Relaxed surfaces of SrCaAl4O8 (P21)

Miller indices refer to the conventional cell with roughly a = 8.3 Å, b = 8.7 Å, c = 5.1 Å, beta = 94.0°. A slab's termination, or an adsorbate's site, needn't be the most stable one. Unless it was free, the lattice is the bulk crystal's, which may come from another functional.

A (10-1) slab (24 Al, 6 Ca, 48 O and 6 Sr atoms), relaxed in r2SCAN with the first 40 atoms held:
84
Lattice="8.7314 0 0 0 9.3743 0 0 0 30.0012" pbc="T T F"
O 5.836 0.355 11.95
Ca 4.27 7.605 11.975
O 2.758 0.355 12.14
Al 5.856 4.198 12.186
Al 7.338 8.922 12.434
O 4.266 3.711 12.715
O 8.631 0.657 12.8
Al 2.972 4.819 13.081
Al 1.491 0.17 13.328
O 7.124 4.012 13.375
Ca 8.636 6.136 13.54
O 1.471 4.013 13.564
O 6.984 7.795 13.749
Sr 4.383 1.501 13.835
O 1.422 7.951 14.11
O 4.232 8.401 14.315
O 3.486 5.821 14.41
O 1.931 1.322 14.595
Al 2.903 7.399 14.897
Al 1.481 2.981 14.998
Al 5.847 8.257 15.003
Al 7.269 3.839 15.104
O 6.297 0.542 15.406
O 7.852 5.417 15.591
O 8.597 2.838 15.687
O 5.788 3.288 15.891
Sr 0.017 0.363 16.166
O 2.618 3.443 16.252
O 5.836 7.226 16.437
Ca 4.27 5.102 16.461
O 2.758 7.226 16.626
Al 5.856 1.694 16.673
Al 7.338 6.419 16.92
O 4.266 1.207 17.201
O 8.631 7.528 17.286
Al 2.972 2.316 17.568
Al 1.491 7.041 17.815
O 7.124 1.509 17.861
Ca 8.636 3.633 18.027
O 1.471 1.509 18.051
O 4.106 7.901 7.606
Al 2.77 7.952 8.715
Al 5.384 8.27 8.754
O 6.6 7.001 9.005
O 6.39 0.348 9.135
O 1.614 6.718 9.125
Ca 8.45 8.566 9.109
O 1.814 0.049 9.191
Sr 4.037 4.079 9.744
O 4.112 1.772 10.037
O 4.014 8.399 10.016
O 1.804 3.878 10.139
Al 2.997 0.529 10.402
Al 1.405 5.543 10.433
Al 5.763 1.367 10.47
Al 7.126 6.411 10.579
O 6.343 3.004 10.896
O 8.476 5.394 11.056
O 7.886 7.899 11.16
O 5.694 5.766 11.393
Sr 0.083 2.966 11.631
O 2.586 5.948 11.749
O 6.951 5.29 18.252
Sr 4.449 8.273 18.37
O 1.328 5.472 18.608
O 3.52 3.34 18.842
O 4.11 5.844 18.945
O 1.977 8.234 19.105
Al 2.761 4.828 19.422
Al 1.397 0.497 19.531
Al 7.363 1.336 19.599
Al 5.771 5.696 19.568
O 6.17 7.361 19.862
O 8.477 0.092 19.965
O 8.38 2.84 19.985
Sr 8.403 7.159 20.257
O 6.179 1.815 20.81
O 2.025 1.516 20.866
Ca 4.084 2.673 20.892
O 5.98 4.521 20.876
O 2.234 4.238 20.996
Al 1.018 2.968 21.247
Al 7.136 3.287 21.286
O 8.472 3.337 22.395

A (100) slab (16 Al, 4 Ca, 32 O and 4 Sr atoms), relaxed in r2SCAN with the first 25 atoms held:
56
Lattice="5.1376 0 0 0 8.7314 0 0 0 30.6027" pbc="T T F"
Al 2.957 1.462 11.984
O 3.912 2.944 12.083
Al 0.712 5.759 12.114
O 3.953 0.134 12.575
O 1.528 7.261 12.583
O 1.362 1.608 12.676
Al 3.282 7.25 12.785
Al 0.234 2.875 13.093
O 0.933 4.466 13.261
O 3.738 6.8 14.431
Sr 0.44 8.714 14.502
Sr 2.988 4.349 14.645
O 4.827 2.434 14.717
O 2.495 0.1 15.886
Al 3.194 7.241 16.054
Al 0.146 2.885 16.362
O 2.066 5.973 16.471
O 1.9 2.895 16.564
O 4.612 4.5 16.572
Al 2.715 1.394 17.033
O 4.653 7.309 17.064
Al 0.471 5.828 17.163
O 4.413 1.747 17.376
Ca 2.956 4.461 18.407
O 2.043 0.879 18.556
O 3.253 0.3 7.663
O 0.086 4.681 8.265
Al 3.678 7.541 8.296
O 2.665 6.219 8.531
O 2.487 3.043 8.627
Al 0.809 3.193 8.629
Al 3.306 1.531 8.859
Al 1.032 5.955 9.006
O 0.06 7.403 9.095
O 4.977 1.962 9.282
Ca 3.531 4.578 10.15
O 2.67 0.841 10.357
O 1.285 5.147 10.571
Ca 0.481 0.201 10.796
O 4.144 6.109 11.794
O 0.772 5.249 18.79
Ca 5.078 0.102 18.924
O 3.508 5.968 20.139
Al 2.445 1.463 20.162
O 3.434 2.934 20.196
Al 0.125 5.735 20.336
O 3.414 0.087 20.689
O 0.915 7.261 20.754
O 0.873 1.573 20.905
Al 2.667 7.255 21.052
Al 4.853 2.807 21.326
O 0.404 4.439 21.498
Sr 2.762 4.479 22.455
Sr 4.837 0.004 22.655
O 3.082 6.921 22.711
O 4.092 2.363 22.822

A (010) slab (16 Al, 4 Ca, 32 O and 4 Sr atoms), relaxed in r2SCAN with the first 28 atoms held:
56
Lattice="5.1376 0 0 -0.5699 8.1861 0 0 0 31.4578" pbc="T T F"
O 2.098 2.103 12.114
Al 3.852 2.305 12.125
Al 3.764 5.574 12.134
O 0.085 6.584 12.066
O 4.308 3.95 12.575
O 4.722 1.29 13.262
O 2.636 5.991 13.402
Al 1.041 6.682 13.547
Al 1.282 1.634 13.616
O 1.955 0.111 14.13
O 1.503 2.781 14.909
O 0.045 6.092 14.875
Ca 3.526 7.926 14.914
Sr 3.557 4.164 15.026
O 4.482 1.602 16.431
Al 0.804 2.613 16.5
Al 0.716 5.882 16.491
O 2.47 6.083 16.48
O 0.259 4.236 16.941
O -0.154 6.896 17.628
O 1.932 2.195 17.767
Al 3.527 1.504 17.913
Al 3.285 6.552 17.981
O 2.613 8.075 18.496
O 4.523 2.095 19.241
Ca 1.041 0.26 19.279
O 3.065 5.406 19.275
Sr 1.01 4.022 19.392
O 4.351 1.54 7.775
O 2.426 6.198 7.793
Al 0.81 5.866 8.041
Al 0.466 2.567 8.196
O 0.34 4.251 8.183
O -0.164 6.902 8.969
O 1.806 2.085 9.128
Al 3.407 1.417 9.215
Al 3.263 6.592 9.255
O 2.609 8.052 9.974
O 4.476 2.172 10.457
O 3.076 5.397 10.539
Ca 0.981 0.25 10.638
Sr 1.079 4.045 10.845
O 2.11 2.053 20.825
Al 3.842 2.369 20.854
Al 3.69 5.625 20.89
O -0.116 6.799 20.862
O 4.334 4.025 21.219
O 2.452 6.068 22.007
O 4.722 1.553 22.154
Al 0.879 6.687 22.359
Al 1.376 1.762 22.458
O 1.858 0.132 22.923
Ca 3.511 7.797 23.157
O -0.234 6.08 23.535
O 1.669 3.011 23.593
Sr 4.326 3.825 23.692

A (110) slab (16 Al, 4 Ca, 32 O and 4 Sr atoms), relaxed in r2SCAN with the first 25 atoms held:
56
Lattice="5.1376 0 0 -0.5699 11.9687 0 0 0 26.6005" pbc="T T F"
Al 0.146 11.726 11.044
O 1.385 3.132 11.191
O 1.9 11.872 11.184
O 1.528 5.964 11.266
Al 3.282 6.095 11.42
Ca 3.526 2.306 11.457
O 4.152 4.571 11.458
Sr 0.44 8.337 11.672
Al 0.712 4.548 11.95
O 2.495 9.369 12.601
Al 2.715 11.097 12.553
O 4.413 11.59 12.561
O 3.738 6.892 12.929
O 0.933 4.389 13.672
Al 3.194 8.324 13.811
O 3.912 2.473 13.853
O 2.043 11.763 14.015
O 4.653 9.065 14.502
Al 0.234 3.114 14.637
Al 2.957 1.325 14.795
Sr 2.988 5.25 14.761
Ca -0.098 11.446 14.822
O 2.066 7.685 14.983
O 1.362 1.904 15.2
Al 0.471 8.051 15.586
O 4.244 8.567 7.913
O 1.088 10.845 7.855
O 2.903 5.708 8.303
Al 3.433 4.081 8.581
Al 0.444 9.477 8.626
Sr 3.155 11.478 8.579
O -0.015 3.826 8.721
O 2.544 2.651 8.826
Al 3.168 7.554 8.761
Ca 0.633 6.066 9.023
O 1.57 8.142 9.122
Al 0.952 2.578 9.578
O 0.055 1.121 10.017
O 4.05 7.073 10.205
O -0.239 10.204 10.167
O 4.66 6.637 15.98
O 3.973 0.725 16.12
O 4.736 3.902 16.129
O 3.551 9.87 16.711
Al 0.168 5.341 16.997
O 1.919 5.439 17.121
O 1.077 11.429 17.081
Al 2.816 11.409 17.207
Ca 2.938 7.757 17.254
O 0.726 8.69 17.291
Al -0.103 10.253 17.654
Sr 0.447 1.715 17.805
Al 2.97 4.344 18.042
O 2.53 2.779 18.363
O 4.325 5.327 18.43
O 4.003 11.433 18.561
